Relaxed structures from a DFT study of these cases:
- an O vacancy with added S near the interface of amorphous SiO2 on amorphous InGaZnO4 (model 2)
- an O vacancy near the interface of amorphous SiO2 on amorphous InGaZnO4 (model 2)

They can include metastable forms and reference structures, such as a clean host or a free molecule. Learned potentials proposed many of the starting structures, and made any amorphous part.

A periodic cell (Ga20In20O149SSi35Zn20), relaxed in r2SCAN:
245
Lattice="11 0 0 0 11 0 0 0 26.7144" pbc="T T T"
In 10.988 9.023 0.048
In 8.432 5.848 0.138
O 3.497 9.046 0.132
Zn 9.023 1.149 0.231
O 6.995 1.487 0.18
Zn 10.718 3.507 0.609
O 7.223 4.002 0.585
O 6.689 6.947 0.744
O 6.786 9.52 0.906
Zn 5.904 0.222 1.023
O 9.739 10.525 0.983
Ga 2.529 10.509 1.093
Zn 2.656 7.558 1.243
O 9.703 7.769 1.25
Zn 2.34 2.53 1.724
O 3.947 6.231 1.699
O 4.217 0.032 1.782
O 9.536 2.399 1.788
O 1.427 9.165 1.813
O 1.017 4.059 2.006
O 9.09 5.319 2.109
O 1.615 0.828 2.152
In 8.473 9.209 2.248
Zn 10.556 0.704 2.437
Zn 10.697 6.561 2.358
In 7.883 3.421 2.583
In 5.708 6.653 2.591
O 1.476 6.825 2.932
O 3.514 3.303 2.97
In 2.817 5.226 3.181
O 6.588 1.959 3.326
O 7.461 7.621 3.448
Ga 4.549 10.223 3.438
O 8.927 10.784 3.525
O 6.736 5.057 3.632
Ga 1.63 8.573 3.642
O 3.529 8.719 3.707
O 6.348 10.148 3.745
In 0.044 3.588 3.775
Ga 8.484 5.971 3.838
Zn 4.805 2.354 3.993
O 0.144 1.617 4.226
Zn 1.908 0.816 4.263
Ga 7.344 0.629 4.41
O 9.131 4.067 4.382
O 4.402 6.226 4.449
O 10.053 6.749 4.415
O 3.854 0.586 4.475
O 0.909 9.993 4.623
O 1.528 4.631 5.042
Zn 10.077 0.082 5.134
Zn 6.873 8.65 5.111
Ga 5.722 5.122 5.311
O 1.784 7.748 5.543
Ga 3.696 7.668 5.5
O 8.62 1.339 5.6
O 4.573 3.605 5.575
O 5.017 8.962 5.966
Ga 2.755 3.59 6.075
In 0.227 6.338 6.106
O 6.615 6.728 6.121
O 8.3 9.552 6.081
O 6.172 0.906 6.188
O 2.336 1.778 6.215
In 9.008 3.247 6.371
O 7.035 4.23 6.382
Ga 1.067 9.479 6.469
In 4.303 10.991 6.474
O 10.977 10.985 6.926
Zn 6.122 2.659 7.138
O 9.508 5.339 7.079
O 3.947 6.676 7.141
Zn 7.884 0.39 7.255
O 10.873 3.058 7.327
Ga 7.69 5.796 7.33
O 2.681 9.813 7.256
Ga 0.87 1.523 7.366
O 10.861 8.317 7.439
Zn 5.57 7.739 7.522
Ga 9.049 8.825 7.555
O 2.75 4.077 7.831
O 8.034 2.27 8.058
O 1.018 6.11 8.199
Ga 2.887 5.871 8.383
O 8.167 7.419 8.364
O 4.363 0.541 8.52
Zn 10.867 4.545 8.597
Zn 3.364 2.473 8.809
O 5.342 3.036 8.834
O 8.432 10.146 8.753
O 1.642 1.542 9.039
O 7.014 5.347 9.061
O 5.429 8.771 9.061
In 3.486 9.644 9.181
Ga 0.627 7.814 9.265
O 2.566 7.698 9.665
Ga 8.541 2.686 9.762
Ga 5.542 4.558 9.846
Ga 8.647 6.173 9.845
O 9.415 4.393 9.988
O 3.802 5.428 10.002
O 0.619 9.604 10.001
Zn 9.932 10.594 9.975
O 9.941 1.549 10.19
O 10.246 7.13 10.237
In 7.145 8.954 10.21
In 5.311 1.144 10.268
Ga 0.669 2.113 10.472
O 3.838 2.646 10.82
O 7.229 1.96 10.858
O 1.021 3.899 10.916
O 3.557 10.602 11.052
O 7.814 7.138 11.196
Ga 3.522 7.095 11.266
Ga 2.831 4.168 11.384
O 6.173 10.489 11.357
O 8.827 9.789 11.464
O 5.743 4.668 11.677
O 5.208 7.684 11.84
In 1.598 10.181 11.799
O 1.042 1.175 11.962
Zn 10.482 4.669 12.103
In 7.742 0.537 12.337
In 9.59 7.972 12.297
O 2.735 5.803 12.378
Zn 5.163 3.06 12.508
O 2.722 8.451 12.46
In 4.618 9.574 12.633
In 6.612 6.265 12.755
O 10.795 6.4 12.869
O 3.267 3.406 13.123
S 8.345 4.279 13.207
Zn 1.408 7.218 13.322
O 0.256 9.194 13.32
O 6.046 1.661 13.36
In 1.609 2.045 13.758
O 10.831 3.16 13.84
O 8.092 7.453 13.839
O 2.063 10.966 14.006
O 8.377 0.05 14.16
O 5.347 10.376 14.344
In 3.258 5.057 14.394
O 5.164 6.201 14.44
Si 0.887 10.03 14.6
Si 5.512 0.92 14.72
Si 9.656 3.696 14.816
O 4.064 1.577 15.136
O 2.085 6.574 15.184
O 10.778 10.993 15.26
O 2.103 3.316 15.404
Si 8.129 7.754 15.431
Si 9.214 10.566 15.416
O 3.985 8.298 15.61
O 8.782 2.649 15.703
Si 5.227 7.266 15.698
O 1.427 9.024 15.735
O 9.158 8.966 15.666
O 6.586 8.094 15.811
O 10.25 4.752 15.924
O 6.436 1.351 15.986
Si 3.371 2.639 16.119
Si 2.488 7.877 16.087
O 4.386 3.944 16.253
O 8.541 6.568 16.451
Si 7.892 1.649 16.623
O 8.685 0.259 16.776
O 4.977 6.376 17.027
Si 9.603 5.579 17.165
O 2.929 1.939 17.468
Si 4.92 4.854 17.51
O 2.497 7.663 17.673
O 6.362 4.391 17.949
O 7.733 2.225 18.125
O 10.637 6.401 18.116
O 8.899 4.585 18.226
O 0.646 0.814 18.371
Si 1.927 1.793 18.708
Si 7.627 3.727 18.687
O 3.848 4.672 18.688
O 1.357 3.214 19.215
Si 2.616 7.941 19.255
O 9.864 9.774 19.281
Si 10.821 0.07 19.565
O 3.079 9.449 19.6
Si 10.894 6.621 19.718
O 2.89 1.109 19.814
O 3.701 6.972 19.936
O 1.185 7.573 19.892
Si 3.858 5.39 20.151
O 7.432 3.758 20.284
O 9.891 1.154 20.354
O 0.131 5.181 20.452
O 9.705 7.447 20.467
Si 2.58 10.688 20.519
Si 1.242 4.009 20.625
Si 9.286 9.004 20.631
O 0.979 10.579 20.603
O 5.285 5.204 20.819
O 2.657 4.721 20.988
O 7.692 9.063 20.986
Si 6.505 4.385 21.456
Si 9.373 0.614 21.803
O 0.963 2.888 21.762
O 9.825 10.009 21.848
O 7.752 0.558 21.901
O 3.209 10.747 21.978
Si 7.214 10.036 22.226
O 5.848 3.171 22.294
O 7.317 5.427 22.347
O 5.618 9.91 22.306
O 10.025 1.548 22.943
Si 4.392 10.647 23.05
Si 0.457 2.284 23.171
O 9.625 5.011 23.424
O 8.778 7.42 23.373
O 4.943 1.065 23.59
Si 8.259 5.888 23.569
Si 5.321 2.623 23.695
O 7.821 9.757 23.712
O 1.372 1.225 24.017
O 3.95 3.359 24.218
O 0.481 3.492 24.227
O 0.95 6.01 24.289
O 3.796 9.846 24.307
Si 8.849 8.688 24.382
Si 10.784 4.903 24.516
O 6.481 2.904 24.801
O 3.244 7.298 24.831
O 10.297 9.177 24.825
O 7.585 5.665 24.988
Si 2.056 6.359 25.415
O 5.575 8.379 25.441
Si 3.98 8.648 25.362
Si 1.194 1.261 25.645
Si 3.453 3.513 25.747
O 8.144 8.231 25.797
O 2.728 4.939 25.953
O 10.245 4.917 26.065
O 10.776 1.829 26.186
O 2.375 2.341 26.261
O 1.517 10.8 26.251
Si 6.372 2.952 26.42
Si 6.719 8.291 26.548
O 1.296 7.152 26.601
O 4.753 3.177 26.704

A periodic cell (Ga20In20O149SSi35Zn20, charge +3, net moment 1 μB), relaxed in r2SCAN:
245
Lattice="11 0 0 0 11 0 0 0 26.7144" pbc="T T T"
O 4.763 3.081 0.034
In 8.377 5.745 0.043
O 1.345 7.001 0.037
In 0.065 9.064 0.051
O 3.54 9.092 0.116
Zn 9.009 1.153 0.221
O 7.023 1.429 0.223
Zn 10.704 3.438 0.557
O 7.231 3.956 0.606
O 6.7 6.891 0.701
O 6.867 9.459 0.906
Zn 5.92 0.113 0.957
O 9.775 10.565 1.04
Ga 2.574 10.543 1.092
Zn 2.796 7.635 1.268
O 9.872 7.805 1.252
Zn 2.336 2.611 1.655
Zn 0.052 6.295 1.676
O 4.017 6.259 1.733
O 4.259 0.035 1.788
O 9.561 2.385 1.786
O 1.501 9.178 1.809
O 0.982 4.163 1.915
O 9.176 5.366 2.028
O 1.641 0.883 2.126
In 8.573 9.142 2.23
Zn 10.609 0.746 2.451
In 7.975 3.489 2.603
In 5.813 6.649 2.58
O 1.445 6.79 2.961
O 3.384 3.313 3.064
In 2.896 5.311 3.232
O 6.629 2.07 3.348
O 7.536 7.666 3.413
Ga 4.602 10.21 3.433
O 9.062 10.798 3.47
O 6.882 5.125 3.648
Ga 1.594 8.538 3.624
Ga 8.704 6.083 3.75
O 3.538 8.73 3.706
O 6.422 10.196 3.732
In 0.187 3.614 3.76
Zn 4.818 2.406 3.924
Zn 1.977 0.826 4.221
O 0.202 1.628 4.208
O 3.919 0.604 4.439
Ga 7.312 0.712 4.401
O 9.287 4.141 4.353
O 4.518 6.266 4.466
O 0.923 9.996 4.608
O 9.988 6.974 4.654
Zn 10.104 0.013 5.133
O 1.61 4.67 5.066
Zn 6.971 8.667 5.089
Ga 5.862 5.184 5.303
O 8.687 1.341 5.518
Ga 3.759 7.718 5.469
O 4.694 3.64 5.562
O 1.845 7.779 5.552
O 5.089 9.008 5.93
Ga 2.866 3.619 6.044
O 8.428 9.602 6.018
In 0.294 6.348 6.087
O 6.233 0.963 6.155
O 2.425 1.808 6.163
O 6.73 6.814 6.185
In 9.072 3.285 6.306
In 4.364 0.03 6.432
O 7.132 4.307 6.414
Ga 1.149 9.462 6.451
O 0.028 10.979 6.885
Zn 6.145 2.743 7.074
O 9.582 5.332 7.123
O 3.991 6.719 7.132
Zn 7.918 0.438 7.197
O 2.746 9.88 7.24
Ga 0.955 1.514 7.283
O 10.931 3.025 7.266
Ga 7.808 5.867 7.37
Zn 5.6 7.772 7.497
O 10.959 8.348 7.514
Ga 9.169 8.884 7.504
O 2.884 4.079 7.816
O 8.087 2.288 7.995
O 1.091 6.099 8.168
Ga 2.953 5.877 8.357
O 4.477 0.602 8.484
Zn 10.93 4.529 8.482
O 8.385 7.508 8.478
O 8.473 10.214 8.67
Zn 3.458 2.459 8.754
O 5.492 3.118 8.845
O 1.765 1.445 8.942
O 5.479 8.819 9.019
O 7.049 5.554 9.115
In 3.546 9.701 9.147
Ga 0.646 7.765 9.296
O 2.571 7.732 9.628
Ga 8.637 2.68 9.686
O 9.409 4.407 9.927
Ga 5.644 4.639 9.865
Ga 8.694 6.268 9.947
Zn 9.972 10.651 9.877
O 10.062 1.575 10.072
O 3.861 5.448 10.051
In 7.217 9.055 10.083
O 0.519 9.524 10.081
In 5.49 1.26 10.162
Ga 0.798 2.075 10.339
O 10.507 6.774 10.426
O 1.176 3.906 10.528
O 3.948 2.661 10.78
O 7.377 2.017 10.876
O 3.461 10.598 11.011
Ga 2.88 4.207 11.235
Zn 10.812 5.011 11.332
Ga 3.312 7.166 11.279
O 7.898 7.319 11.318
O 6.149 10.532 11.274
O 8.806 9.951 11.377
O 5.984 4.688 11.713
O 5.035 7.708 11.774
In 1.522 10.24 11.8
O 1.164 1.303 11.913
In 7.69 0.548 12.347
O 2.341 5.866 12.267
Zn 5.134 3.123 12.445
O 2.587 8.495 12.491
In 4.545 9.623 12.524
In 6.453 6.464 12.681
In 9.19 8.496 12.806
O 3.263 3.565 12.99
O 6.002 1.667 13.244
S 9.625 5.22 13.282
Zn 1.211 7.362 13.407
O 0.151 9.19 13.396
O 10.299 6.712 13.558
In 1.788 2.09 13.75
O 8.42 10.569 14.002
O 1.916 10.993 13.979
O 7.731 7.555 14.053
O 5.279 10.378 14.247
O 10.874 2.663 14.252
In 3.131 5.206 14.298
O 5.083 6.189 14.359
Si 5.392 0.933 14.584
Si 0.803 10.067 14.673
O 3.929 1.598 14.951
Si 9.956 3.666 15.035
O 1.938 6.675 15.147
O 2.362 3.582 15.386
O 10.631 10.867 15.386
O 8.514 3.004 15.451
Si 9.061 10.519 15.497
Si 7.962 7.652 15.686
O 3.953 8.238 15.668
O 6.351 1.39 15.782
Si 5.055 7.066 15.773
O 1.438 9.101 15.768
O 8.805 8.991 15.989
Si 3.415 2.612 16.141
Si 2.424 7.902 16.14
O 10.532 4.586 16.225
O 8.759 6.418 16.332
O 6.456 7.641 16.271
Si 7.725 1.916 16.432
O 8.579 0.569 16.602
O 4.709 3.424 16.631
O 4.393 5.986 16.786
O 2.581 1.792 17.209
Si 9.742 5.554 17.292
Si 4.896 4.692 17.616
O 2.37 7.703 17.716
O 7.459 2.519 17.887
O 6.436 4.919 17.969
O 10.686 6.465 18.218
O 8.956 4.615 18.332
O 0.495 0.779 18.385
Si 1.813 1.723 18.622
Si 7.541 3.94 18.65
O 3.988 4.42 18.895
O 1.357 3.168 19.191
Si 2.612 7.887 19.306
O 9.836 9.721 19.356
Si 10.771 0.034 19.632
O 2.878 1.025 19.619
O 3.104 9.371 19.687
Si 10.921 6.593 19.843
O 3.736 6.855 19.799
O 1.24 7.494 20.047
O 7.258 3.775 20.21
Si 3.854 5.319 20.251
O 9.837 1.112 20.42
O 0.086 5.101 20.473
Si 2.592 10.686 20.485
Si 1.217 3.942 20.618
O 9.734 7.412 20.584
O 0.99 10.582 20.616
Si 9.288 8.961 20.722
O 2.586 4.709 21.024
O 5.194 5.238 21.096
O 7.695 9.007 21.057
Si 6.49 4.389 21.499
O 0.95 2.803 21.743
Si 9.346 0.581 21.879
O 9.83 9.982 21.926
O 3.252 10.88 21.927
O 7.729 0.508 21.985
O 7.445 5.418 22.254
O 5.596 9.85 22.317
Si 7.19 9.982 22.277
O 5.955 3.128 22.351
O 10.008 1.532 23.002
Si 4.386 10.637 23.029
Si 0.46 2.243 23.17
O 9.703 4.987 23.41
O 8.889 7.396 23.39
Si 8.335 5.865 23.511
O 4.997 1.004 23.642
Si 5.385 2.562 23.722
O 7.789 9.684 23.767
O 1.377 1.175 24.01
O 4.005 3.301 24.232
O 0.541 3.46 24.23
O 3.745 9.789 24.244
O 1.007 5.991 24.365
Si 8.878 8.66 24.397
Si 10.843 4.874 24.512
O 6.521 2.845 24.852
O 7.586 5.604 24.892
O 3.268 7.263 24.944
O 10.294 9.237 24.874
Si 4.006 8.652 25.346
O 5.607 8.415 25.436
Si 2.115 6.279 25.499
Si 1.194 1.222 25.625
Si 3.496 3.437 25.749
O 8.195 8.128 25.803
O 2.792 4.863 26.003
O 10.27 4.898 26.063
O 10.77 1.778 26.169
O 2.381 2.29 26.261
O 1.514 10.769 26.265
Si 6.385 2.882 26.458
Si 6.76 8.25 26.525

A periodic cell (Ga20In20O149SSi35Zn20, charge +1, net moment 1 μB), relaxed in r2SCAN:
245
Lattice="11 0 0 0 11 0 0 0 26.7144" pbc="T T T"
O 4.796 3.166 0.002
In 0.041 9.02 0.015
In 8.491 5.873 0.122
O 3.538 9.046 0.095
Zn 9.076 1.155 0.219
O 7.057 1.501 0.191
Zn 10.777 3.513 0.593
O 7.264 4.023 0.589
O 6.706 6.942 0.712
O 6.828 9.515 0.884
Zn 5.944 0.213 0.957
O 9.79 10.523 0.955
Ga 2.578 10.504 1.063
Zn 2.717 7.559 1.22
O 9.757 7.76 1.216
O 4.268 0.031 1.741
Zn 2.399 2.53 1.709
O 3.997 6.228 1.695
O 9.608 2.408 1.79
O 1.482 9.16 1.79
O 1.081 4.066 1.992
O 1.665 0.826 2.125
O 9.145 5.33 2.093
In 8.527 9.205 2.206
Zn 10.762 6.562 2.324
Zn 10.613 0.697 2.408
In 7.949 3.441 2.562
In 5.767 6.648 2.572
O 1.529 6.827 2.934
O 3.534 3.29 3.008
In 2.865 5.226 3.161
O 6.649 1.986 3.297
O 7.515 7.631 3.423
Ga 4.608 10.225 3.393
O 8.985 10.781 3.488
O 6.804 5.075 3.648
Ga 1.686 8.583 3.611
In 0.102 3.567 3.749
O 3.589 8.721 3.683
O 6.402 10.154 3.725
Ga 8.55 5.992 3.817
Zn 4.876 2.361 3.974
Zn 1.973 0.809 4.208
O 0.207 1.603 4.223
Ga 7.413 0.639 4.336
O 3.913 0.589 4.426
O 9.198 4.084 4.365
O 10.109 6.784 4.392
O 4.478 6.233 4.45
O 0.969 9.989 4.606
O 1.589 4.634 5.037
Zn 10.129 0.066 5.099
Zn 6.932 8.661 5.083
Ga 5.805 5.162 5.324
Ga 3.758 7.678 5.468
O 1.851 7.761 5.541
O 8.669 1.341 5.551
O 4.67 3.612 5.585
O 5.067 8.972 5.948
Ga 2.834 3.594 6.041
In 0.308 6.329 6.041
O 8.369 9.553 6.049
O 6.207 0.946 6.144
O 2.42 1.781 6.182
O 6.719 6.788 6.17
In 9.032 3.251 6.325
In 4.354 0.007 6.42
O 7.1 4.296 6.431
Ga 1.139 9.459 6.448
O 0.015 10.947 6.902
O 9.577 5.351 7.047
Zn 6.125 2.707 7.07
O 4.004 6.666 7.128
Zn 7.89 0.411 7.173
O 2.739 9.856 7.24
Ga 0.933 1.487 7.284
O 10.906 3.003 7.271
Ga 7.792 5.852 7.371
Zn 5.594 7.756 7.503
O 10.94 8.311 7.475
Ga 9.156 8.884 7.518
O 2.842 4.057 7.817
O 8.055 2.271 8.023
O 1.08 6.089 8.159
Zn 10.917 4.527 8.444
Ga 2.944 5.853 8.356
O 4.464 0.587 8.481
O 8.384 7.486 8.477
Zn 3.441 2.433 8.743
O 8.461 10.213 8.685
O 5.46 3.12 8.833
O 1.746 1.426 8.949
O 5.466 8.792 9.037
O 7.049 5.537 9.121
In 3.539 9.694 9.148
Ga 0.64 7.752 9.278
O 2.563 7.715 9.624
Ga 8.629 2.685 9.693
O 9.421 4.416 9.901
Ga 5.637 4.63 9.864
Ga 8.689 6.268 9.947
Zn 9.966 10.652 9.873
In 5.513 1.265 10.13
O 10.046 1.575 10.091
O 3.852 5.436 10.051
In 7.207 9.062 10.094
O 0.508 9.511 10.061
Ga 0.787 2.064 10.345
O 10.504 6.785 10.445
O 1.176 3.887 10.546
O 3.94 2.632 10.784
O 7.368 2.055 10.902
O 3.444 10.582 11.019
Ga 2.886 4.183 11.229
Zn 10.819 5.016 11.315
Ga 3.308 7.16 11.275
O 7.896 7.309 11.327
O 6.152 10.547 11.289
O 8.816 9.956 11.399
O 5.96 4.678 11.719
O 5.025 7.701 11.796
In 1.508 10.218 11.788
O 1.131 1.279 11.924
O 2.342 5.852 12.273
In 7.709 0.564 12.351
Zn 5.136 3.087 12.429
O 2.575 8.481 12.498
In 4.551 9.63 12.523
In 6.449 6.454 12.685
In 9.204 8.458 12.779
O 3.257 3.541 12.993
O 6.039 1.687 13.296
S 9.623 5.181 13.288
Zn 1.208 7.342 13.402
O 0.15 9.175 13.422
O 10.305 6.673 13.574
In 1.786 2.083 13.738
O 8.4 10.603 14.041
O 1.919 10.992 13.999
O 7.747 7.556 14.068
O 10.881 2.632 14.312
In 3.138 5.212 14.268
O 5.265 10.384 14.267
O 5.089 6.19 14.391
Si 5.407 0.934 14.607
Si 0.805 10.064 14.682
O 3.944 1.61 14.968
Si 9.952 3.662 15.043
O 1.947 6.675 15.162
O 2.372 3.607 15.397
O 10.636 10.861 15.406
O 8.508 3.008 15.482
Si 9.064 10.529 15.513
Si 7.967 7.669 15.693
O 3.956 8.25 15.693
O 6.348 1.37 15.836
Si 5.061 7.081 15.789
O 1.44 9.109 15.793
O 8.805 9.003 16.022
Si 3.428 2.638 16.135
Si 2.425 7.905 16.145
O 10.524 4.591 16.234
O 6.461 7.665 16.283
O 8.751 6.433 16.362
Si 7.73 1.911 16.458
O 8.601 0.577 16.637
O 4.724 3.449 16.635
O 4.419 6.023 16.839
O 2.608 1.82 17.22
Si 9.742 5.56 17.299
Si 4.908 4.707 17.628
O 2.369 7.707 17.727
O 7.471 2.521 17.919
O 6.445 4.92 18.005
O 10.697 6.466 18.224
O 0.515 0.795 18.378
O 8.967 4.624 18.353
Si 1.83 1.744 18.619
Si 7.556 3.943 18.676
O 3.989 4.426 18.902
O 1.364 3.185 19.192
Si 2.612 7.898 19.311
O 9.849 9.735 19.339
Si 10.784 0.047 19.619
O 2.888 1.04 19.622
O 3.112 9.382 19.694
Si 10.925 6.604 19.846
O 3.73 6.865 19.817
O 1.238 7.513 20.057
O 7.288 3.791 20.242
Si 3.859 5.326 20.256
O 9.853 1.129 20.403
O 0.098 5.115 20.483
Si 2.601 10.701 20.488
Si 1.224 3.949 20.625
O 9.728 7.427 20.57
O 0.999 10.592 20.607
Si 9.288 8.979 20.705
O 2.596 4.713 21.034
O 7.694 9.041 21.03
O 5.209 5.254 21.083
Si 6.479 4.38 21.52
O 0.959 2.797 21.731
O 7.74 0.539 21.949
Si 9.359 0.599 21.863
O 9.836 9.999 21.9
O 3.26 10.904 21.927
O 5.898 3.103 22.315
O 7.394 5.378 22.349
O 5.602 9.896 22.301
Si 7.197 10.016 22.259
O 10.023 1.537 22.991
Si 4.388 10.661 23.039
Si 0.474 2.252 23.173
O 9.696 5.017 23.41
O 8.808 7.414 23.363
Si 8.32 5.872 23.566
O 4.988 1.024 23.669
Si 5.366 2.587 23.726
O 7.811 9.732 23.738
O 1.399 1.199 24.01
O 3.996 3.34 24.223
O 0.543 3.484 24.199
O 3.749 9.8 24.235
O 1.018 5.998 24.277
Si 8.873 8.677 24.377
Si 10.85 4.896 24.503
O 6.529 2.904 24.816
O 3.317 7.258 24.832
O 10.32 9.178 24.807
O 7.646 5.642 24.983
Si 4.012 8.643 25.323
Si 2.115 6.339 25.411
O 5.617 8.428 25.401
Si 1.233 1.25 25.637
Si 3.499 3.496 25.751
O 8.181 8.201 25.793
O 2.768 4.917 25.965
O 10.305 4.915 26.05
O 10.822 1.834 26.176
O 1.547 10.785 26.237
O 2.424 2.317 26.255
Si 6.421 2.962 26.432
Si 6.745 8.29 26.522
O 1.352 7.145 26.588

A periodic cell (Ga20In20O149SSi35Zn20), relaxed in r2SCAN:
245
Lattice="11 0 0 0 11 0 0 0 26.7144" pbc="T T T"
In 8.409 5.8 0.103
In 10.988 9.026 0.061
Zn 9.015 1.151 0.229
O 6.979 1.46 0.168
O 3.523 9.044 0.165
O 7.231 3.967 0.548
Zn 10.718 3.506 0.609
O 6.709 6.918 0.745
O 6.793 9.495 0.902
Zn 5.896 0.186 1.012
O 9.736 10.535 0.981
Ga 2.534 10.516 1.104
Zn 2.657 7.56 1.249
O 9.716 7.79 1.277
Zn 2.338 2.538 1.726
O 3.949 6.226 1.681
O 4.215 0.051 1.794
O 9.529 2.403 1.781
O 1.422 9.175 1.81
O 1.007 4.068 2.011
O 9.074 5.32 2.095
O 1.61 0.838 2.158
Zn 10.697 6.55 2.347
In 8.481 9.218 2.256
Zn 10.554 0.717 2.437
In 7.88 3.43 2.577
In 5.708 6.65 2.583
O 1.477 6.83 2.929
O 3.511 3.311 2.971
In 2.82 5.233 3.175
O 6.585 1.986 3.338
O 7.455 7.632 3.446
Ga 4.544 10.249 3.458
O 8.924 10.81 3.521
O 6.736 5.06 3.635
Ga 1.609 8.586 3.632
O 3.516 8.74 3.687
O 6.348 10.178 3.737
In 0.04 3.602 3.786
Ga 8.477 5.979 3.829
Zn 4.804 2.376 4.009
O 0.138 1.631 4.236
Zn 1.901 0.829 4.264
Ga 7.346 0.653 4.404
O 9.124 4.07 4.389
O 4.415 6.245 4.413
O 10.053 6.741 4.409
O 3.846 0.612 4.487
O 0.898 10.011 4.612
Zn 10.067 0.09 5.136
O 1.524 4.641 5.055
Zn 6.862 8.67 5.097
Ga 5.712 5.132 5.315
Ga 3.695 7.704 5.444
O 1.775 7.773 5.526
O 8.607 1.342 5.619
O 4.555 3.628 5.582
O 5.008 9.003 5.937
Ga 2.745 3.601 6.093
In 0.232 6.337 6.097
O 6.62 6.731 6.114
O 8.297 9.561 6.059
O 6.154 0.953 6.219
O 2.329 1.788 6.244
In 8.994 3.25 6.383
O 7.015 4.227 6.404
In 4.287 0.054 6.502
Ga 1.069 9.484 6.454
O 10.96 10.973 6.924
O 3.942 6.684 7.04
O 9.517 5.331 7.093
Zn 6.117 2.679 7.244
O 2.674 9.861 7.25
Zn 7.843 0.393 7.256
O 10.863 3.045 7.341
Ga 7.698 5.801 7.322
Ga 0.854 1.505 7.383
O 10.855 8.309 7.415
Zn 5.541 7.749 7.474
Ga 9.043 8.831 7.531
O 2.781 4.094 7.851
O 8.02 2.271 8.096
O 1.045 6.098 8.174
Ga 2.937 5.909 8.341
O 8.18 7.421 8.349
O 4.376 0.606 8.572
Zn 10.902 4.532 8.602
O 8.396 10.143 8.73
Zn 3.317 2.497 8.84
O 5.379 3.043 8.98
O 5.416 8.779 9.01
O 1.613 1.49 9.057
O 7.118 5.284 9.065
Ga 0.639 7.806 9.215
In 3.509 9.698 9.164
O 2.552 7.749 9.594
Ga 8.57 2.699 9.776
O 4.057 5.686 9.831
Ga 8.687 6.166 9.813
Ga 5.588 4.628 9.891
Zn 9.893 10.594 9.939
O 0.547 9.58 9.971
O 9.469 4.382 10.054
O 9.934 1.526 10.163
O 10.297 7.083 10.226
In 7.098 8.969 10.179
In 5.228 1.287 10.417
Ga 0.668 2.035 10.516
O 3.652 2.627 10.81
O 7.309 2.074 11.033
O 1.008 3.82 10.96
Ga 3.605 7.068 11.133
O 7.851 7.163 11.141
O 3.498 10.606 11.055
O 6.12 10.561 11.302
O 8.799 9.756 11.435
Ga 2.757 3.931 11.663
O 5.822 4.717 11.732
In 1.559 10.095 11.735
O 5.234 7.818 11.775
O 0.902 1.056 12.023
Zn 10.539 4.634 12.049
In 9.656 7.946 12.238
O 2.938 5.704 12.287
In 7.716 0.364 12.379
O 2.722 8.334 12.366
Zn 6.779 3.277 12.591
In 6.595 6.471 12.687
In 4.5 9.628 12.657
O 10.836 6.343 12.859
Zn 1.506 7.056 13.248
O 0.276 9.101 13.281
O 6.175 1.693 13.434
O 2.869 3.338 13.411
S 8.401 4.629 13.36
O 10.738 3.163 13.816
O 8.09 7.678 13.761
In 1.401 1.834 13.876
O 2.249 10.725 13.872
O 8.639 0.214 14.126
In 3.536 5.048 14.294
O 5.495 10.378 14.255
O 5.312 6.25 14.421
Si 1.035 9.876 14.52
Si 5.612 0.906 14.751
Si 9.673 3.712 14.878
O 2.244 6.467 15.117
O 4.182 1.503 15.244
O 0.025 10.973 15.161
Si 8.204 7.878 15.364
Si 9.433 10.65 15.369
O 8.659 2.722 15.641
O 9.247 9.067 15.634
Si 5.347 7.249 15.738
O 4.076 8.245 15.665
O 1.483 8.874 15.692
O 1.76 2.482 15.762
O 6.674 8.124 15.868
O 6.566 1.158 16.047
O 10.288 4.678 16.034
Si 2.571 7.758 16.063
Si 3.269 2.408 16.202
O 4.015 3.958 16.19
O 8.697 6.636 16.254
Si 7.993 1.623 16.632
O 8.994 0.371 16.744
O 5.138 6.231 16.98
Si 9.544 5.606 17.147
Si 4.762 4.742 17.456
O 2.548 7.538 17.649
O 3.265 1.944 17.737
O 6.071 3.952 17.875
O 7.888 2.202 18.133
O 8.549 4.76 18.089
O 10.559 6.35 18.162
O 0.797 0.797 18.424
Si 7.485 3.68 18.617
O 3.725 4.796 18.667
Si 2.072 1.781 18.814
Si 2.614 7.937 19.214
O 1.443 3.202 19.26
O 9.899 9.786 19.281
O 3.034 9.473 19.481
Si 10.887 0.066 19.572
Si 10.886 6.607 19.739
O 1.179 7.561 19.835
O 2.912 1.098 20.023
O 3.704 7.047 19.988
Si 3.845 5.457 20.15
O 7.37 3.753 20.218
O 9.957 1.158 20.354
O 0.147 5.168 20.463
O 9.728 7.46 20.501
Si 9.316 9.021 20.636
O 0.984 10.512 20.642
Si 2.581 10.612 20.554
Si 1.286 4.02 20.651
O 5.301 5.246 20.743
O 2.678 4.773 21.025
O 7.721 9.083 20.981
Si 6.495 4.414 21.411
Si 9.41 0.628 21.798
O 1.004 2.909 21.793
O 7.787 0.575 21.9
O 9.841 10.02 21.861
O 3.201 10.477 22.009
Si 7.257 10.049 22.234
O 5.817 3.24 22.28
O 7.354 5.438 22.28
O 5.666 9.908 22.333
O 10.049 1.565 22.942
Si 4.407 10.611 23.05
Si 0.481 2.296 23.186
O 4.862 1.104 23.447
O 9.637 5.007 23.412
O 8.787 7.416 23.366
Si 8.266 5.881 23.535
Si 5.282 2.637 23.654
O 7.858 9.764 23.722
O 1.391 1.232 24.028
O 3.928 3.375 24.213
O 0.495 3.5 24.248
O 0.946 6.025 24.289
Si 8.869 8.676 24.384
O 3.885 9.906 24.394
Si 10.789 4.911 24.514
O 6.447 2.845 24.774
O 3.224 7.342 24.825
O 10.317 9.157 24.833
O 7.569 5.638 24.941
Si 2.054 6.382 25.412
Si 4.001 8.654 25.392
O 5.583 8.323 25.455
Si 1.203 1.267 25.655
Si 3.448 3.531 25.746
O 8.159 8.199 25.793
O 2.735 4.964 25.948
O 10.241 4.92 26.061
O 10.779 1.827 26.189
O 2.369 2.363 26.271
O 1.535 10.807 26.258
Si 6.359 2.921 26.395
O 1.295 7.159 26.607
Si 6.738 8.262 26.55
O 4.75 3.184 26.694
